Trigonal KBa2O6Cl from first principles

This crystal was derived from KBa2O6I (R-3; itself a constructed crystal) by replacing I by Cl.

Method
Structure relaxed by HSE06 in the program VASP. Also run on that structure: the hybrid r2SCAN50 (VASP). Relaxed separately: r2SCAN (VASP).

Computing times, on virtual CPUs of a shared Intel Xeon server
Method | k-points | One run
HSE06 (VASP) | 2×2×2 | 5.6 min on 1 CPU
r2SCAN (VASP) | 5×5×5 | 3.9 min on 1 CPU
r2SCAN50 (VASP) | 3×3×3 | 2.1 min on 12 CPUs
HSE06+BSE (VASP) | 5×5×5 | 14 min on 16 CPUs
One run is the wall time to compute the 10-atom cell from scratch, at fixed geometry with those k-points, plus any analysis of its bands, orbitals and charges, which differs between methods. Semilocal runs correct the energies, forces and stresses of HSE06 (VASP) for a coarse k-mesh, and a single run's time leaves them out. The time of a method with +BSE in its name includes its semilocal bands and screening, but not the run whose gap it borrows.

To within 0.02 Å, the relaxed crystal has the higher symmetry Fm-3m. In a test of crystals so near a higher symmetry, about one in twenty had stopped over 1 meV per atom short of its minimum. Optical values are for the mean permittivity over polarisations, from direct transitions, broadened by 0.1 eV or more, and lack excitons, local fields and phonons. They have a k-mesh of their own, which can leave them a few per cent off. For r2SCAN50 they come from the transitions of r2SCAN, all moved by the difference between the direct gaps, which can jump by a few tenths of an eV where that gap changes its k-point or its bands. The onset of absorption is not the band gap. In tests on known crystals, it was typically 23% too low in PBEsol and 8% too low in r2SCAN. r2SCAN50 is a global hybrid on r2SCAN. r2SCAN50 typically makes a semiconductor's gap 2.2 eV too wide. The HSE06 k-mesh is coarse, which can put its gap about 0.1 eV off.

Properties
Property | HSE06 | r2SCAN | r2SCAN50
Band gap (eV) | 3.96 | 2.24 | 7.60
Formation energy (eV/atom) | −1.231 | −1.405 | n/a
Volume per atom (Å³) | 13.99 | 14.12 | n/a
Onset of strong absorption (10 per μm), in eV | n/a | n/a | 9.22

In HSE06 the gap is direct; the valence edge is mainly O p; the conduction edge is mainly O p and Cl s. The machine-learned potential MACE-MPA-0 disagrees on the volume per atom, giving 16.29 Å³. PBEsol in the program VASP disagrees on the onset of strong absorption (10 per μm), giving 5.10 eV. Excitons were added by the Bethe-Salpeter equation (HSE06+BSE, in VASP), on r2SCAN bands moved rigidly to the gap of HSE06. In tests, such excitons' binding energies lay 10 to 90% above those of published calculations. The ions are held still. In a polar crystal their screening weakens the real binding, at times severalfold if it is well under 1 eV. In HSE06+BSE, the lowest direct exciton's binding energy is 1.46 eV. The binding energy counts from the smallest direct gap, and that exciton is dark or weak.

Stability
At 0 K, PBEsol in the program VASP finds no imaginary vibration at the zone centre, though the machine-learned potential MACE-MPA-0 finds it unstable, with imaginary vibration at the zone centre (down to 207i cm⁻¹).

Structure
data_KBa2O6Cl
_symmetry_space_group_name_H-M 'R-3m'
_symmetry_Int_Tables_number 166
_cell_length_a 5.827
_cell_length_b 5.827
_cell_length_c 14.276
_cell_angle_alpha 90
_cell_angle_beta 90
_cell_angle_gamma 120
loop_
_atom_site_label
_atom_site_fract_x
_atom_site_fract_y
_atom_site_fract_z
O1 0.1989 0.3977 0.0995
K1 0 0 0
Cl1 0 0 0.5
Ba1 0 0 0.25